Relaxed structures from a DFT study of interstitial H near the interface of amorphous HfO2 on amorphous SiO2

They can include metastable forms and reference structures, such as a clean host or a free molecule. Learned potentials proposed many of the starting structures, and made any amorphous part.

A periodic cell (HHf40O150Si35, charge +1), relaxed in r2SCAN:
226
Lattice="11 0 0 0 11 0 0 0 24.3671" pbc="T T T"
O 7.036 3.694 0.103
Hf 8.03 7.371 0.129
Si 7.989 2.373 0.198
Hf 3.294 10.761 0.235
O 0.781 8.688 0.497
O 1.173 3.26 0.576
O 7.019 1.253 0.928
Hf 4.323 7.598 0.907
O 9.313 2.801 1.074
Hf 10.59 4.644 1.135
O 6.237 8.049 1.206
O 1.57 0.264 1.253
Hf 10.788 10.317 1.285
O 9.037 8.715 1.384
O 8.715 5.834 1.458
Hf 7.264 10.102 1.477
O 3.955 0.885 1.874
O 3.422 9.281 1.869
O 9.044 0.151 1.96
Hf 2.197 2.097 2.086
O 0.648 5.884 2.281
O 4.175 3.373 2.51
O 3.445 6.717 2.493
Hf 5.65 1.958 2.696
O 5.827 10.798 2.918
O 0.201 1.504 2.974
O 7.381 3.006 2.969
O 0.205 9.118 2.96
Hf 9.259 1.892 3.102
O 9.821 4.139 3.216
Hf 7.894 4.968 3.181
Hf 1.638 7.633 3.234
O 7.554 9.157 3.295
O 1.596 3.52 3.424
Hf 9.34 8.287 3.417
Hf 3.714 10.459 3.508
O 5.967 5.491 3.61
Hf 3.985 5.066 3.664
O 2.545 1.011 3.938
Hf 0.387 4.996 4.334
O 8.332 6.665 4.299
O 8.196 0.596 4.355
O 10.914 7.109 4.418
O 2.748 8.775 4.476
O 5.369 1.698 4.634
O 2.189 5.997 4.608
Hf 6.675 10.118 4.843
Hf 1.118 1.994 5.002
O 9.993 2.344 5.189
O 4.685 10.192 5.223
O 3.889 3.895 5.333
O 9.282 9.088 5.315
O 7.638 4.424 5.428
O 6.155 8.191 5.434
O 4.489 6.302 5.573
O 0.288 0.176 5.698
Hf 6.549 6.235 5.651
O 1.273 3.887 5.836
O 10.177 5.302 6.036
Hf 9.205 0.354 6.082
Hf 4.133 8.378 6.129
Hf 9.839 7.307 6.236
Hf 4.46 2.208 6.341
O 2.437 1.649 6.626
Hf 9.068 3.631 6.572
Hf 2.761 5.166 6.59
O 7.298 10.661 6.694
O 8.04 6.782 7.049
O 0.476 8.044 7.136
O 8.382 1.838 7.168
Hf 0.829 10.089 7.245
O 2.78 9.725 7.349
O 4.891 0.569 7.54
O 3.171 7.029 7.465
O 5.926 2.894 7.603
O 9.802 10.322 7.772
O 5.091 8.759 7.896
O 0.011 3.052 8.031
O 3.429 3.701 7.951
O 1.265 5.51 8.042
O 5.821 5.771 8.1
Hf 6.774 0.985 8.227
Hf 1.836 2.261 8.498
O 8.797 4.243 8.504
O 0.895 0.472 8.71
Hf 1.682 7.415 8.798
Hf 7.787 6.037 8.942
Hf 4.019 10.345 8.94
Hf 5.116 4.017 9.242
Hf 10.827 4.636 9.243
O 9.795 6.512 9.225
Hf 4.904 7.373 9.327
O 3.33 1.283 9.511
O 0.431 8.952 9.585
O 6.101 10.461 9.601
O 8.433 1.125 9.664
O 3.189 8.498 9.669
Hf 10.1 10.819 9.739
O 6.944 7.609 9.811
O 3.786 5.801 9.94
O 5.965 2.209 10.068
O 6.878 4.635 10.206
O 1.387 3.545 10.308
O 1.067 6.275 10.509
Hf 7.979 2.924 10.577
O 9.062 9.282 10.656
O 9.843 3.709 10.919
Hf 10.408 7.683 10.868
O 3.994 3.65 11.025
Hf 7.054 9.362 10.974
O 10.818 0.911 11.183
O 5.125 8.333 11.289
O 3.895 10.591 11.27
Hf 4.188 1.676 11.38
Hf 2.603 5.079 11.451
Hf 0.269 2.628 11.914
O 8.994 6.607 11.879
Si 4.17 9.3 12.194
O 7.348 10.848 12.246
O 2.365 1.906 12.362
O 7.848 2.418 12.451
O 0.342 7.934 12.561
O 5.407 1.549 12.923
O 7.243 8.156 12.945
Si 6.968 1.188 13.043
O 1.047 4.333 13.02
O 3.497 5.914 13.026
O 2.899 8.695 12.99
Si 8.396 7.024 13.291
O 5.197 9.711 13.427
O 0.31 1.864 13.834
Si 1.868 1.449 13.863
O 2.009 10.88 14.029
O 7.728 5.825 14.138
Si 0.039 7.64 14.102
Si 6.174 8.64 14.115
O 9.683 4.136 14.317
O 9.43 7.808 14.283
Si 4.329 6.036 14.395
Si 2.289 9.352 14.354
Si 0.269 4.6 14.453
O 5.389 7.294 14.48
O 7.386 0.962 14.628
O 5.079 4.607 14.627
O 0.426 6.187 14.65
O 2.807 2.2 14.928
O 0.922 8.71 14.926
H 9.987 0.525 15.203
Si 8.425 4.766 15.152
O 7.137 9.379 15.224
O 3.382 9.267 15.529
Si 7.722 10.821 15.668
O 7.251 3.819 15.782
O 3.468 6.283 15.77
O 0.757 3.963 15.862
O 9.463 0.159 15.954
Si 5.631 3.922 15.991
O 5 2.448 16.3
Si 3.438 2.018 16.403
O 9.146 5.504 16.395
O 3.125 0.528 16.92
O 0.401 1.525 16.896
Si 3.536 9.976 16.96
O 7.449 0.019 17.227
Si 0.983 3.06 17.169
O 5.093 4.847 17.235
Si 4.166 6.195 17.236
O 5.106 10.033 17.237
O 2.581 2.977 17.403
Si 10.093 0.803 17.494
O 5.22 7.388 17.582
Si 8.948 5.812 17.957
O 2.685 9.143 18.033
O 9.204 1.939 18.209
O 7.6 6.616 18.151
Si 6.322 10.346 18.194
O 3.024 6.448 18.364
O 0.227 3.549 18.525
O 10.208 6.666 18.468
O 10.293 10.586 18.51
Si 6.382 7.448 18.712
O 8.766 4.448 18.796
O 6.866 8.984 18.843
Si 9.735 3.217 19.101
Si 2.673 7.892 19.067
O 5.988 0.379 19.365
O 1.217 7.779 19.694
Si 10.698 7.31 19.862
Si 9.863 10.248 20.075
O 5.906 6.903 20.159
O 3.728 8.311 20.23
O 9.841 8.648 20.213
O 8.401 10.853 20.352
Si 6.974 0.557 20.635
O 9.652 2.902 20.692
O 7.164 2.135 20.819
O 10.505 6.208 21.04
O 10.911 10.948 21.089
Si 4.748 7.458 21.162
Si 8.331 2.877 21.652
O 3.884 6.241 21.763
O 6.278 10.901 21.917
O 7.794 4.347 22.034
O 5.443 8.424 22.278
Si 0.417 0.32 22.586
O 0.96 1.863 22.593
Si 10.66 6.582 22.624
O 1.028 7.512 22.562
O 5.184 4.2 22.709
O 2.563 4.093 22.797
Si 3.849 5.103 22.929
O 1.721 10.274 22.904
O 8.522 2.049 23.047
Si 6.124 9.72 22.986
O 9.397 7.431 23.105
Si 6.667 4.631 23.182
Si 1.935 2.786 23.525
Si 1.598 8.67 23.497
O 6.735 6.165 23.592
O 10.782 5.339 23.666
O 3.185 8.605 23.835
O 7.502 9.373 23.77
O 10.406 10.971 23.766
O 3.07 1.783 24.106
O 5.239 10.296 24.231
O 3.907 5.888 24.332

A periodic cell (HHf40O150Si35, charge +1), relaxed in HSE06:
226
Lattice="11 0 0 0 11 0 0 0 24.3671" pbc="T T T"
O 7.018 3.688 0.087
Hf 8.029 7.361 0.139
Si 7.981 2.379 0.195
Hf 3.29 10.761 0.236
O 0.774 8.699 0.494
O 1.178 3.269 0.564
O 7.022 1.26 0.943
Hf 4.329 7.607 0.898
O 9.3 2.814 1.075
Hf 10.595 4.642 1.139
O 6.242 8.031 1.228
O 1.586 0.256 1.277
Hf 10.793 10.322 1.283
O 9.028 8.717 1.403
O 8.723 5.823 1.463
Hf 7.265 10.093 1.486
O 3.959 0.892 1.876
O 3.419 9.281 1.872
O 9.049 0.151 1.963
Hf 2.202 2.101 2.071
O 0.651 5.886 2.293
O 4.189 3.383 2.513
O 3.444 6.711 2.474
Hf 5.653 1.958 2.686
O 5.822 10.802 2.919
O 0.201 1.51 2.974
O 7.382 3.012 2.968
O 0.211 9.115 2.957
Hf 9.259 1.892 3.091
O 9.824 4.14 3.221
Hf 7.902 4.964 3.174
Hf 1.645 7.634 3.225
O 7.562 9.184 3.317
O 1.593 3.518 3.413
Hf 9.346 8.309 3.427
Hf 3.706 10.465 3.499
O 5.979 5.515 3.597
Hf 4.003 5.078 3.654
O 2.548 1.024 3.929
Hf 0.401 5 4.321
O 8.333 6.683 4.286
O 8.203 0.608 4.361
O 10.924 7.114 4.419
O 2.757 8.773 4.469
O 5.388 1.695 4.633
O 2.205 5.999 4.6
Hf 6.662 10.156 4.84
Hf 1.12 2 4.985
O 9.996 2.345 5.182
O 4.669 10.205 5.217
O 3.917 3.911 5.332
O 9.314 9.092 5.332
O 7.635 4.445 5.403
O 6.149 8.225 5.429
O 4.505 6.321 5.561
Hf 6.568 6.276 5.607
O 0.296 0.197 5.73
O 1.294 3.891 5.822
O 10.187 5.301 6.019
Hf 9.212 0.368 6.085
Hf 4.131 8.393 6.12
Hf 9.856 7.308 6.23
Hf 4.48 2.216 6.329
Hf 9.057 3.644 6.535
O 2.459 1.655 6.612
Hf 2.781 5.179 6.569
O 7.311 10.677 6.689
O 8.049 6.785 7.031
O 0.475 8.068 7.143
O 8.386 1.856 7.162
Hf 0.818 10.108 7.28
O 2.767 9.719 7.372
O 4.903 0.581 7.539
O 3.196 7.032 7.465
O 5.934 2.896 7.609
O 9.806 10.365 7.802
O 3.443 3.716 7.947
O 5.093 8.776 7.887
O 0.052 3.058 8.034
O 1.277 5.543 8.014
O 5.829 5.778 8.122
Hf 6.787 0.981 8.223
Hf 1.87 2.267 8.463
O 8.84 4.288 8.45
O 0.903 0.495 8.752
Hf 1.7 7.446 8.784
Hf 7.801 6.044 8.925
Hf 4.035 10.349 8.937
Hf 5.137 4.026 9.23
Hf 10.844 4.671 9.189
O 9.806 6.534 9.226
Hf 4.932 7.39 9.311
O 3.347 1.287 9.507
O 0.446 8.97 9.591
O 6.111 10.463 9.594
O 8.444 1.141 9.657
O 3.211 8.498 9.672
O 6.96 7.621 9.788
Hf 10.113 10.846 9.769
O 3.832 5.807 9.95
O 5.976 2.214 10.076
O 6.913 4.622 10.179
O 1.407 3.568 10.294
O 1.09 6.284 10.485
Hf 7.982 2.91 10.594
O 9.085 9.296 10.662
O 9.858 3.73 10.869
Hf 10.417 7.691 10.874
O 3.996 3.645 11.012
Hf 7.07 9.361 10.982
O 10.755 0.946 11.264
O 5.15 8.346 11.279
O 3.908 10.597 11.276
Hf 4.242 1.676 11.358
Hf 2.655 5.114 11.42
Hf 0.303 2.7 11.808
O 8.984 6.644 11.876
Si 4.199 9.304 12.194
O 7.337 10.88 12.185
O 2.36 1.889 12.35
O 7.858 2.425 12.455
O 0.362 7.886 12.569
O 5.43 1.56 12.916
O 3.489 5.895 13.03
O 7.261 8.189 12.974
O 2.936 8.681 12.99
Si 6.991 1.182 13.057
O 0.993 4.229 13.075
Si 8.398 7.039 13.302
O 5.212 9.719 13.424
Si 1.971 1.383 13.833
O 0.352 1.809 13.855
O 1.976 10.824 13.998
O 7.738 5.82 14.124
Si 0.049 7.606 14.111
Si 6.18 8.657 14.15
H 10.728 1.219 14.291
O 9.449 7.792 14.288
O 9.649 4.095 14.351
Si 4.337 6.033 14.394
O 5.385 7.292 14.434
Si 2.317 9.304 14.361
Si 0.226 4.564 14.498
O 7.443 0.92 14.589
O 5.069 4.6 14.625
O 0.415 6.144 14.651
O 2.825 2.156 14.914
O 0.967 8.644 14.926
Si 8.394 4.761 15.165
O 7.078 9.383 15.286
O 3.393 9.282 15.55
Si 7.703 10.841 15.741
O 7.219 3.818 15.779
O 3.484 6.289 15.764
O 0.72 3.894 15.876
Si 5.604 3.903 15.992
O 9.284 10.959 16.164
O 4.968 2.434 16.293
Si 3.423 1.984 16.416
O 9.109 5.508 16.399
O 0.325 1.449 16.837
O 3.095 0.496 16.903
Si 3.394 9.928 17.028
O 6.966 0.237 17.108
Si 0.925 2.949 17.166
O 5.053 4.803 17.236
Si 4.194 6.189 17.226
Si 10.024 0.667 17.444
O 2.527 2.911 17.392
O 5.305 7.329 17.504
O 4.846 9.85 17.621
Si 8.944 5.737 17.981
O 2.422 9.082 17.987
O 9.18 1.819 18.229
Si 6.214 10.352 18.208
O 7.61 6.526 18.258
O 3.071 6.467 18.355
O 0.206 3.436 18.53
O 10.202 6.58 18.506
Si 6.436 7.495 18.647
O 7.011 9.007 18.613
O 10.36 10.563 18.573
O 8.763 4.338 18.747
Si 9.71 3.098 19.084
Si 2.608 7.873 19.057
O 5.967 0.262 19.494
O 1.211 7.63 19.752
Si 10.673 7.247 19.891
O 5.906 7.083 20.118
Si 9.89 10.212 20.093
O 3.661 8.359 20.199
O 9.866 8.61 20.236
O 8.421 10.79 20.413
Si 7.007 0.512 20.686
O 9.65 2.863 20.693
O 7.181 2.097 20.813
O 10.463 6.175 21.091
Si 4.717 7.536 21.116
O 10.924 10.912 21.127
Si 8.333 2.855 21.645
O 3.914 6.271 21.716
O 7.792 4.324 22.019
O 6.328 10.947 22.021
O 5.394 8.48 22.267
Si 0.435 0.334 22.593
O 0.993 1.871 22.583
Si 10.658 6.588 22.649
O 1.026 7.515 22.576
O 5.188 4.223 22.679
O 2.585 4.11 22.792
Si 3.864 5.138 22.886
O 1.733 10.286 22.926
Si 6.118 9.724 23.016
O 8.52 2.05 23.055
O 9.414 7.448 23.145
Si 6.672 4.627 23.16
Si 1.952 2.804 23.517
Si 1.593 8.678 23.5
O 6.76 6.156 23.58
O 10.789 5.353 23.693
O 10.435 0.014 23.788
O 3.175 8.619 23.848
O 7.489 9.345 23.795
O 3.065 1.798 24.132
O 3.922 5.924 24.288
O 5.241 10.27 24.28

A periodic cell (HHf40O150Si35, charge -1), relaxed in HSE06:
226
Lattice="11 0 0 0 11 0 0 0 24.3671" pbc="T T T"
O 6.928 3.699 0.059
Si 7.887 2.387 0.169
Hf 8.015 7.344 0.159
Hf 3.283 10.812 0.154
O 1.159 3.216 0.528
O 0.663 8.765 0.489
Hf 4.303 7.672 0.84
O 6.923 1.288 0.931
O 9.225 2.818 1.015
Hf 10.56 4.622 1.132
O 1.606 0.228 1.155
O 6.227 8.025 1.218
Hf 10.742 10.435 1.34
O 8.978 8.717 1.413
O 8.725 5.821 1.469
Hf 7.201 10.08 1.491
O 3.905 0.954 1.838
O 8.917 0.16 1.949
O 3.398 9.299 1.857
Hf 2.069 2.022 2.056
O 0.681 5.837 2.249
O 3.482 6.756 2.425
O 4.24 3.482 2.521
O 0.09 1.312 2.692
Hf 5.619 2.008 2.658
O 0.209 9.158 2.944
O 5.778 10.81 2.898
O 7.366 3.041 2.968
Hf 9.215 1.892 3.072
O 9.835 4.115 3.188
Hf 7.935 4.992 3.248
Hf 1.667 7.664 3.185
O 7.542 9.21 3.343
O 1.432 3.36 3.402
Hf 9.346 8.351 3.431
Hf 3.706 10.473 3.474
Hf 4.114 5.175 3.644
O 6.059 5.615 3.626
O 2.446 0.961 3.887
Hf 0.458 4.985 4.279
O 8.421 6.725 4.316
O 8.209 0.632 4.377
O 10.987 7.129 4.356
O 2.78 8.771 4.443
O 2.259 5.989 4.519
O 5.378 1.682 4.602
Hf 6.648 10.207 4.855
Hf 1.184 1.996 5.086
O 10.07 2.318 5.1
O 4.653 10.237 5.215
O 4.009 3.942 5.283
O 9.387 9.135 5.33
O 7.71 4.489 5.403
O 4.536 6.364 5.534
O 6.179 8.255 5.459
Hf 6.624 6.307 5.744
O 0.345 0.203 5.803
O 1.409 3.922 5.768
O 10.255 5.302 5.949
Hf 9.252 0.324 6.101
Hf 4.169 8.429 6.126
Hf 9.957 7.317 6.183
Hf 4.55 2.266 6.334
Hf 9.161 3.623 6.511
Hf 2.878 5.204 6.538
O 2.541 1.673 6.598
O 7.342 10.693 6.686
O 8.184 6.898 7.031
O 8.462 1.859 7.147
O 0.537 8.12 7.109
O 2.791 9.733 7.448
Hf 0.833 10.139 7.39
O 6.032 2.939 7.545
O 3.32 7.049 7.473
O 4.965 0.64 7.57
O 0.092 3.078 7.824
O 3.539 3.732 7.891
O 1.334 5.617 7.871
O 6.031 5.855 7.932
O 5.153 8.855 7.857
O 9.838 10.434 7.884
Hf 6.862 1.047 8.256
O 8.925 4.365 8.35
Hf 1.922 2.299 8.496
Hf 1.793 7.503 8.727
O 0.945 0.564 8.827
Hf 7.929 6.104 8.916
Hf 4.14 10.397 8.975
Hf 10.946 4.673 9.057
Hf 5.24 4.036 9.223
O 9.942 6.581 9.178
Hf 5.042 7.445 9.276
O 3.404 1.332 9.542
O 0.544 9.008 9.587
O 6.242 10.475 9.573
O 8.534 1.201 9.682
O 3.32 8.501 9.69
O 4.126 5.779 9.822
O 7.051 7.679 9.757
Hf 10.195 10.97 9.896
O 6.117 2.268 10.001
O 1.422 3.548 10.053
O 7.006 4.685 10.123
O 1.269 6.327 10.335
Hf 8.065 2.962 10.622
O 9.92 3.845 10.745
Hf 10.529 7.668 10.843
O 9.222 9.343 10.762
O 4.082 3.685 11.004
Hf 7.174 9.383 10.988
O 4.086 10.641 11.239
O 10.816 1.139 11.316
O 5.228 8.385 11.296
Hf 4.101 1.735 11.483
Hf 2.846 5.322 11.467
O 8.982 6.629 11.713
Hf 0.404 2.972 11.864
Si 4.263 9.358 12.207
O 7.343 10.891 12.224
O 2.342 1.651 12.482
O 7.876 2.46 12.465
O 0.533 7.414 12.508
O 1.737 4.273 12.58
O 5.446 1.606 12.901
O 2.857 9.006 12.928
O 3.694 6.282 13.008
O 7.357 8.13 12.954
Si 7.003 1.222 13.065
H 10.397 4.112 13.102
Si 8.46 6.907 13.196
O 5.256 9.645 13.486
Si 1.694 1.329 13.945
O 0.424 2.368 13.986
O 7.819 5.644 13.977
Si 0.16 7.129 14.045
O 1.254 10.777 14.045
Si 6.319 8.634 14.145
O 9.586 7.547 14.163
Si 2.051 9.38 14.3
Si 4.383 6.199 14.45
O 7.413 0.968 14.613
Si 10.896 3.987 14.612
O 0.306 5.616 14.555
O 5.607 7.276 14.596
O 4.862 4.659 14.665
O 1.073 8.217 14.832
O 2.745 1.689 15.081
O 9.331 3.76 15.061
O 7.236 9.385 15.23
Si 8.194 4.837 15.351
O 3.112 9.633 15.487
Si 7.72 10.866 15.726
O 3.552 6.556 15.822
Si 5.359 3.939 16.036
O 6.953 4.041 15.997
O 0.609 3.755 16.089
O 4.906 2.407 16.221
O 9.27 10.937 16.201
Si 3.423 1.869 16.526
O 8.698 5.917 16.457
O 0.412 1.26 17.011
Si 3.391 9.927 17.033
O 6.877 0.154 17.069
O 3.399 0.493 17.33
Si 0.935 2.796 17.313
O 4.646 4.683 17.289
Si 4.18 6.227 17.29
O 4.882 9.48 17.398
Si 10.028 0.561 17.489
O 2.539 2.833 17.463
O 5.57 6.991 17.584
Si 8.947 5.78 18.038
O 2.388 9.148 18.015
Si 6.154 10.162 18.093
O 9.172 1.707 18.264
O 3.125 6.63 18.435
O 8.9 4.243 18.476
O 10.296 6.541 18.484
O 7.051 8.898 18.553
O 10.267 10.416 18.605
O 0.272 3.213 18.736
Si 6.525 7.388 18.81
O 7.785 6.441 18.901
Si 9.702 3.007 19.078
Si 2.572 7.991 19.127
O 5.823 0.035 19.406
O 1.173 7.711 19.799
Si 10.66 7.223 19.9
Si 9.764 10.131 20.119
O 5.807 7.186 20.232
O 3.582 8.494 20.305
O 9.781 8.53 20.291
O 8.274 10.678 20.397
Si 6.841 0.38 20.604
O 7.007 1.972 20.736
O 9.452 2.856 20.672
O 10.486 6.132 21.089
Si 4.593 7.588 21.194
O 10.741 10.905 21.155
Si 8.12 2.783 21.585
O 3.763 6.294 21.682
O 7.578 4.258 21.932
O 6.159 10.84 21.956
O 5.28 8.407 22.431
O 0.889 1.888 22.53
Si 0.319 0.354 22.591
Si 10.634 6.566 22.65
O 0.981 7.518 22.609
O 5.059 4.269 22.692
O 2.472 4.136 22.759
Si 3.732 5.178 22.871
O 1.616 10.305 22.867
O 8.336 2.013 23.008
Si 6.079 9.682 23.045
Si 6.562 4.636 23.143
O 9.366 7.402 23.127
Si 1.895 2.786 23.451
Si 1.491 8.734 23.509
O 6.731 6.154 23.57
O 10.761 5.326 23.682
O 10.359 0.094 23.828
O 3.083 8.705 23.837
O 7.477 9.337 23.765
O 3.062 1.765 23.923
O 3.804 5.996 24.248
O 5.247 10.242 24.335

A periodic cell (HHf40O150Si35, charge -1), relaxed in HSE06:
226
Lattice="11 0 0 0 11 0 0 0 24.3671" pbc="T T T"
O 7.015 3.719 0.066
Si 7.963 2.399 0.195
Hf 8.063 7.371 0.177
Hf 3.352 10.799 0.217
O 1.239 3.263 0.558
O 0.795 8.78 0.56
O 7.001 1.286 0.928
Hf 4.357 7.633 0.915
O 9.284 2.841 1.067
O 1.693 0.258 1.246
Hf 10.61 4.625 1.151
O 6.275 8.022 1.244
O 9.032 8.739 1.418
Hf 10.833 10.467 1.394
O 8.753 5.846 1.5
Hf 7.262 10.105 1.5
O 3.988 0.931 1.884
O 3.476 9.296 1.892
O 8.991 0.17 1.968
Hf 2.197 2.089 2.097
O 0.699 5.857 2.267
O 3.488 6.734 2.481
O 4.175 3.415 2.568
O 0.146 1.375 2.725
Hf 5.64 1.986 2.761
O 5.839 10.823 2.939
O 7.385 3.032 2.977
O 0.221 9.16 2.982
Hf 9.262 1.904 3.087
O 9.845 4.135 3.209
Hf 7.93 4.977 3.232
Hf 1.662 7.646 3.21
O 7.573 9.189 3.334
O 1.491 3.417 3.445
Hf 9.37 8.321 3.419
Hf 3.724 10.478 3.509
O 6.024 5.549 3.628
Hf 4.053 5.121 3.723
O 2.512 1.01 3.929
Hf 0.44 5.009 4.314
O 8.38 6.705 4.345
O 8.199 0.63 4.363
O 10.953 7.119 4.369
O 2.711 8.796 4.486
O 2.243 6.002 4.566
O 5.324 1.692 4.679
Hf 6.674 10.145 4.865
Hf 1.195 2.027 5.094
O 10.06 2.335 5.13
O 4.688 10.146 5.199
O 3.888 3.883 5.333
O 9.376 9.104 5.319
O 7.684 4.447 5.402
O 6.194 8.198 5.441
O 0.294 0.19 5.54
O 4.556 6.27 5.608
Hf 6.617 6.267 5.692
O 1.297 3.946 5.839
O 10.203 5.311 5.954
Hf 9.233 0.368 6.063
Hf 4.161 8.34 6.142
Hf 9.83 7.28 6.208
Hf 4.439 2.238 6.444
Hf 9.133 3.629 6.532
O 2.436 1.687 6.684
Hf 2.79 5.12 6.666
O 7.361 10.664 6.693
Hf 0.911 9.97 6.936
O 8.079 6.804 7.09
O 0.47 7.986 7.137
O 8.429 1.852 7.15
O 2.844 9.647 7.258
O 4.944 0.547 7.517
O 3.172 7.006 7.453
O 5.971 2.875 7.65
O 9.915 10.296 7.702
O 5.127 8.706 7.884
O 0.045 3.024 7.991
O 3.507 3.707 7.975
O 1.272 5.541 8.048
O 5.886 5.771 8.189
Hf 6.825 0.995 8.263
O 8.92 4.387 8.33
O 1.072 0.21 8.423
Hf 1.697 2.086 8.737
Hf 1.706 7.434 8.818
Hf 4.05 10.329 8.903
Hf 7.836 6.001 9.023
Hf 10.84 4.651 9.211
Hf 5.214 3.981 9.303
O 9.82 6.525 9.334
Hf 4.981 7.379 9.38
O 3.388 1.24 9.5
O 8.501 1.005 9.623
O 6.116 10.415 9.562
Hf 10.28 10.784 9.601
O 3.244 8.496 9.65
O 0.461 8.934 9.651
O 7.017 7.629 9.856
O 3.877 5.802 9.993
O 6.023 2.128 10.107
O 7.037 4.5 10.182
O 1.401 3.649 10.278
O 0.416 1.257 10.388
O 1.132 6.334 10.525
O 9.157 9.377 10.716
Hf 8.053 2.689 10.831
O 9.796 3.803 10.835
Hf 10.434 7.7 10.941
O 4.028 3.611 11.013
Hf 7.134 9.437 10.986
O 5.201 8.352 11.317
O 3.909 10.556 11.256
Hf 4.187 1.636 11.408
Hf 2.61 5.052 11.407
H 9.474 1.672 11.826
Hf 0.164 2.602 11.832
O 8.999 6.694 11.982
O 7.231 0.053 12.125
Si 4.225 9.302 12.21
O 2.367 1.869 12.315
O 0.383 7.948 12.627
O 7.445 2.626 12.665
O 0.94 4.276 12.96
O 3.432 5.878 13.022
O 7.311 8.291 13.041
O 2.985 8.659 13.028
O 5.206 1.458 13.074
Si 6.795 1.226 13.157
Si 8.424 7.121 13.397
O 5.224 9.748 13.443
O 0.26 1.742 13.657
Si 1.812 1.381 13.775
O 2.002 10.814 13.969
O 7.713 5.939 14.234
Si 0.089 7.62 14.161
Si 6.156 8.668 14.175
O 9.584 4.161 14.273
Si 0.185 4.552 14.397
Si 4.293 6.048 14.358
O 5.35 7.299 14.377
O 9.495 7.846 14.382
Si 2.354 9.324 14.377
O 7.345 0.858 14.63
O 5.041 4.628 14.603
O 0.409 6.125 14.637
O 2.681 2.143 14.891
O 1.049 8.608 14.991
Si 8.368 4.78 15.164
O 6.992 9.344 15.389
O 3.434 9.326 15.583
O 3.462 6.32 15.743
O 7.179 3.839 15.77
O 0.635 3.851 15.782
Si 7.597 10.821 15.807
Si 5.56 3.923 15.964
O 4.879 2.475 16.243
O 9.146 10.893 16.302
Si 3.333 2.01 16.352
O 9.117 5.437 16.438
O 3.081 0.53 16.92
O 0.251 1.431 16.856
O 6.775 0.277 17.113
Si 0.841 2.946 17.092
Si 3.341 9.961 17.059
O 5.027 4.829 17.22
Si 4.187 6.225 17.192
O 2.442 2.932 17.348
O 5.316 7.356 17.442
Si 9.961 0.663 17.477
O 4.715 9.84 17.825
Si 8.922 5.73 18
O 2.321 9.105 17.973
O 7.616 6.58 18.234
O 9.11 1.822 18.257
O 3.083 6.521 18.338
Si 6.125 10.381 18.261
O 0.12 3.48 18.451
O 10.183 6.561 18.546
Si 6.423 7.534 18.605
O 6.984 9.052 18.598
O 10.352 10.602 18.637
O 8.689 4.356 18.806
Si 2.58 7.909 19.043
Si 9.663 3.114 19.074
O 5.948 0.279 19.567
O 1.205 7.616 19.766
Si 10.667 7.246 19.916
O 5.87 7.119 20.069
Si 9.881 10.222 20.142
O 3.628 8.402 20.191
O 9.867 8.614 20.259
O 8.403 10.778 20.466
Si 7.008 0.534 20.734
O 9.664 2.877 20.689
O 7.196 2.12 20.823
O 10.488 6.188 21.129
Si 4.701 7.581 21.088
O 10.896 10.914 21.196
Si 8.352 2.88 21.65
O 3.911 6.314 21.701
O 7.816 4.355 22.009
O 6.335 10.998 22.086
O 5.403 8.526 22.225
Si 0.447 0.362 22.641
O 1.016 1.896 22.578
O 5.21 4.277 22.642
O 1.045 7.537 22.644
Si 10.684 6.603 22.687
O 2.612 4.136 22.782
Si 3.881 5.179 22.873
O 1.742 10.309 22.94
Si 6.151 9.724 23.027
O 8.525 2.075 23.057
Si 6.692 4.668 23.146
O 9.44 7.462 23.173
Si 2.005 2.812 23.503
O 6.789 6.193 23.567
Si 1.597 8.721 23.562
O 10.802 5.349 23.706
O 7.522 9.332 23.783
O 10.473 0.092 23.865
O 3.192 8.655 23.867
O 3.145 1.792 24.033
O 3.945 5.96 24.273
O 5.297 10.229 24.325
